Relaxed structures: Pm-3m LaSn3(110) on Pm-3m NdHg(110)

2 cells of LaSn3(110) on 3 of NdHg(110), with [1-10] along [1-11]; the film is strained by −2.7% and −2.7% in the plane and +3.0% along its normal. The learned potential PET-MAD placed the film on the substrate, for up to three pairs of terminations. DFT then relaxed up to 6 Å on each side of the interface, with the rest of the substrate held and the rest of the film rigid, and the same atoms of each slab alone.

The interface (15 Hg, 8 La, 15 Nd and 24 Sn atoms), relaxed in r2SCAN+rVV10:
62
Lattice="3.8 5.3741 0 -7.6001 5.3741 0 0 0 40.32" pbc="T T F"
Nd -3.804 5.356 7.321
Nd -0.004 5.356 7.321
Nd -3.804 10.73 7.321
Hg -1.904 2.67 7.565
Hg -5.704 8.044 7.565
Hg -1.904 8.044 7.565
Hg -5.691 5.372 10.017
Hg -1.891 5.372 10.017
Hg 1.909 5.372 10.017
Nd 0.001 2.682 10.301
Nd -3.799 8.056 10.301
Nd 0.001 8.056 10.301
Nd 0 0 13.026
Hg -1.9 2.687 13.026
Hg 1.9 2.687 13.026
Nd -3.8 5.374 13.026
Nd 0 5.374 13.026
Hg -1.9 8.061 13.026
Nd -3.733 2.827 15.543
Hg -1.821 5.576 15.673
Nd -4.195 8.143 15.672
Hg -5.973 5.296 15.773
Nd -0.245 2.623 16.021
Hg 1.602 5.411 16.243
Hg -1.943 8.041 17.757
Nd -3.801 5.463 18.237
Hg 1.587 2.267 18.555
Hg -1.35 3.69 18.777
Nd 0.323 6.617 19.177
Nd -3.794 9.916 19.191
Sn -4.722 4.03 20.845
Sn -2.659 6.993 20.757
Sn -0.778 1.605 20.897
Sn 1.082 4.143 20.909
La -1.819 4.223 22.523
La -5.524 6.856 22.527
Sn 0.117 6.874 22.499
Sn -3.656 9.561 22.505
Sn -4.632 4.182 24.249
Sn -0.808 1.532 24.274
Sn 1.063 4.171 24.272
Sn -2.712 6.886 24.265
Sn -1.768 4.193 25.964
Sn -5.568 6.88 25.964
La 0.132 6.88 25.964
La -3.668 9.567 25.964
Sn -0.818 1.506 27.706
Sn -4.618 4.193 27.706
Sn 1.082 4.193 27.706
Sn -2.718 6.88 27.706
La -1.772 4.192 29.321
La -5.572 6.879 29.321
Sn 0.132 6.875 29.32
Sn -3.668 9.562 29.32
Sn -0.728 1.638 31.26
Sn 0.982 4.051 31.272
Sn -4.528 4.325 31.26
Sn -2.818 6.738 31.272
La 0.128 6.879 32.533
La -3.673 9.566 32.533
Sn -1.767 4.188 32.901
Sn -5.567 6.875 32.901

The strained slab of Pm-3m LaSn3(110) alone (8 La and 24 Sn atoms), relaxed in r2SCAN+rVV10:
32
Lattice="3.8 5.3741 0 -7.6001 5.3741 0 0 0 25.6" pbc="T T F"
Sn -0.997 1.38 6.871
Sn -4.798 4.068 6.871
Sn 1.131 4.391 6.867
Sn -2.669 7.078 6.866
Sn 0.067 6.917 8.318
Sn -3.733 9.602 8.318
La -1.833 4.229 8.492
La -5.633 6.916 8.492
Sn -0.873 1.556 10.153
Sn -4.672 4.243 10.153
Sn 1.007 4.214 10.152
Sn -2.793 6.901 10.152
Sn -1.833 4.227 11.834
Sn -5.633 6.914 11.834
La 0.067 6.914 11.834
La -3.732 9.601 11.834
Sn -0.882 1.54 13.576
Sn -4.683 4.227 13.576
Sn 1.017 4.227 13.576
Sn -2.782 6.914 13.576
La -1.836 4.226 15.191
La -5.636 6.913 15.191
Sn 0.068 6.91 15.19
Sn -3.732 9.597 15.19
Sn -0.792 1.672 17.13
Sn 0.918 4.085 17.142
Sn -4.592 4.359 17.13
Sn -2.882 6.772 17.142
La 0.064 6.913 18.404
La -3.737 9.601 18.404
Sn -1.831 4.223 18.771
Sn -5.631 6.91 18.771

The interface (15 Hg, 8 La, 15 Nd and 24 Sn atoms), relaxed in r2SCAN+rVV10:
62
Lattice="3.8 5.3741 0 -7.6001 5.3741 0 0 0 40.32" pbc="T T F"
Nd -3.804 5.356 6.863
Nd -0.004 5.356 6.863
Nd -3.804 10.73 6.863
Hg -1.904 2.67 7.107
Hg -5.704 8.044 7.107
Hg -1.904 8.044 7.107
Hg -5.691 5.372 9.559
Hg -1.891 5.372 9.559
Hg 1.909 5.372 9.559
Nd 0.001 2.682 9.843
Nd -3.799 8.056 9.843
Nd 0.001 8.056 9.843
Nd 0 0 12.568
Hg -1.9 2.687 12.568
Hg 1.9 2.687 12.568
Nd -3.8 5.374 12.568
Nd 0 5.374 12.568
Hg -1.9 8.061 12.568
Nd -0.279 2.346 15.214
Nd -3.542 8.384 15.216
Hg 1.687 5.126 15.302
Hg -1.913 5.433 15.282
Hg -5.477 5.579 15.314
Nd -3.742 2.689 15.467
Hg 1.873 2.662 17.229
Nd -0.053 5.039 17.972
Nd -3.89 5.631 18.095
Hg -1.856 8.199 18.064
Hg -2.236 2.505 18.278
Nd 0.095 0.306 18.706
Sn -5.361 8.489 19.93
Sn -1.888 5.314 20.482
Sn -0.508 2.725 21.019
Sn -4.776 5.791 21.312
La -2.59 8.386 21.742
La 1.155 5.734 21.798
Sn 0.247 0.397 23.318
Sn 2.131 3.058 23.321
Sn -3.533 3.124 23.405
Sn -1.657 5.784 23.454
La -0.665 3.103 25.066
La -4.519 5.823 25.057
Sn 1.23 5.793 25.098
Sn -2.602 8.495 25.065
Sn 0.22 0.379 26.792
Sn -3.58 3.066 26.792
Sn 2.12 3.066 26.792
Sn -1.68 5.753 26.792
Sn -0.73 3.065 28.465
Sn -4.53 5.752 28.465
La 1.184 5.778 28.451
La -2.616 8.465 28.451
Sn 2.047 2.963 30.062
Sn -1.753 5.651 30.062
Sn 0.032 0.114 30.381
Sn -3.768 2.801 30.381
La -0.783 2.993 31.761
La -4.583 5.68 31.761
Sn 1.069 5.62 32.336
Sn -2.731 8.307 32.336
Sn 0.08 0.199 33.373
Sn -3.72 2.886 33.373

The strained slab of Pm-3m LaSn3(110) alone (8 La and 24 Sn atoms), relaxed in r2SCAN+rVV10:
32
Lattice="3.8 5.3741 0 -7.6001 5.3741 0 0 0 26.88" pbc="T T F"
Sn 1.936 2.824 6.834
Sn -1.86 5.517 6.835
Sn -0.859 2.907 7.739
Sn -4.656 5.591 7.738
La 1.118 5.69 8.446
La -2.685 8.38 8.446
Sn 1.965 2.86 9.864
Sn -1.833 5.55 9.866
Sn 0.149 0.291 10.147
Sn -3.651 2.977 10.143
La -0.714 3.102 11.748
La -4.514 5.788 11.748
Sn 1.167 5.763 11.733
Sn -2.632 8.449 11.733
Sn 0.206 0.372 13.447
Sn -3.594 3.059 13.447
Sn 2.106 3.059 13.447
Sn -1.694 5.746 13.447
Sn -0.744 3.058 15.12
Sn -4.544 5.745 15.12
La 1.17 5.771 15.106
La -2.63 8.458 15.106
Sn 2.033 2.957 16.718
Sn -1.767 5.644 16.718
Sn 0.018 0.107 17.036
Sn -3.782 2.795 17.036
La -0.797 2.986 18.416
La -4.597 5.673 18.416
Sn 1.055 5.614 18.991
Sn -2.745 8.301 18.991
Sn 0.066 0.193 20.029
Sn -3.734 2.88 20.029

The interface (15 Hg, 8 La, 15 Nd and 24 Sn atoms), relaxed in r2SCAN+rVV10:
62
Lattice="3.8 5.3741 0 -7.6001 5.3741 0 0 0 40.32" pbc="T T F"
Nd -3.804 5.356 7.271
Nd -0.004 5.356 7.271
Nd -3.804 10.73 7.271
Hg -1.904 2.67 7.516
Hg -5.704 8.044 7.516
Hg -1.904 8.044 7.516
Hg -5.691 5.372 9.967
Hg -1.891 5.372 9.967
Hg 1.909 5.372 9.967
Nd 0.001 2.682 10.251
Nd -3.799 8.056 10.251
Nd 0.001 8.056 10.251
Nd 0 0 12.976
Hg -1.9 2.687 12.976
Hg 1.9 2.687 12.976
Nd -3.8 5.374 12.976
Nd 0 5.374 12.976
Hg -1.9 8.061 12.976
Nd -0.009 2.664 15.542
Hg 1.847 5.32 15.546
Nd -3.742 8.076 15.632
Hg -5.421 5.317 15.739
Hg -2.102 5.318 15.774
Nd -0.001 7.96 15.861
Nd 0.044 0.292 17.998
Hg -5.471 8.263 18.166
Nd -0.139 5.027 18.269
Hg -2.013 8.217 18.404
Hg -2.185 2.469 18.489
Nd -3.916 5.534 18.874
Sn -6.197 7.035 20.811
Sn -1.984 4.26 20.973
La -4.109 9.598 21.126
La -0.329 7.142 21.167
Sn -3.28 6.838 22.5
Sn 0.59 4.266 22.571
Sn -1.23 1.658 22.703
Sn -5.068 4.39 22.711
La -2.183 4.376 24.482
La -6.005 7.066 24.464
Sn -0.304 7.064 24.464
Sn -4.053 9.704 24.455
Sn -1.242 1.687 26.156
Sn -5.042 4.374 26.156
Sn 0.658 4.374 26.156
Sn -3.142 7.061 26.156
Sn -2.192 4.374 27.898
Sn -5.992 7.061 27.898
La -0.292 7.061 27.898
La -4.092 9.748 27.898
Sn -1.23 1.702 29.56
Sn -5.03 4.389 29.56
Sn 0.65 4.363 29.56
Sn -3.15 7.05 29.56
La -2.197 4.375 31.233
La -5.997 7.062 31.233
Sn -0.293 7.061 31.419
Sn -4.093 9.748 31.419
Sn -1.365 1.521 32.893
Sn -5.165 4.208 32.893
Sn 0.777 4.545 32.881
Sn -3.023 7.232 32.881

The strained slab of Pm-3m LaSn3(110) alone (8 La and 24 Sn atoms), relaxed in r2SCAN+rVV10:
32
Lattice="3.8 5.3741 0 -7.6001 5.3741 0 0 0 25.6" pbc="T T F"
Sn -2.182 4.349 6.801
Sn -5.985 7.038 6.801
La -0.284 7.037 7.096
La -4.084 9.725 7.096
Sn -1.165 1.761 8.476
Sn 0.594 4.248 8.459
Sn -4.965 4.447 8.477
Sn -3.206 6.936 8.459
Sn -0.277 7.046 10.329
Sn -4.076 9.733 10.329
La -2.176 4.361 10.36
La -5.976 7.049 10.36
Sn -1.223 1.678 12.028
Sn -5.023 4.365 12.028
Sn 0.677 4.365 12.028
Sn -3.123 7.052 12.028
Sn -2.173 4.365 13.77
Sn -5.973 7.052 13.77
La -0.273 7.052 13.77
La -4.073 9.739 13.77
Sn -1.211 1.693 15.433
Sn -5.011 4.38 15.433
Sn 0.668 4.353 15.432
Sn -3.132 7.04 15.432
La -2.178 4.366 17.105
La -5.978 7.053 17.105
Sn -0.275 7.052 17.291
Sn -4.075 9.739 17.291
Sn -1.346 1.512 18.765
Sn -5.146 4.199 18.765
Sn 0.795 4.535 18.753
Sn -3.005 7.222 18.753
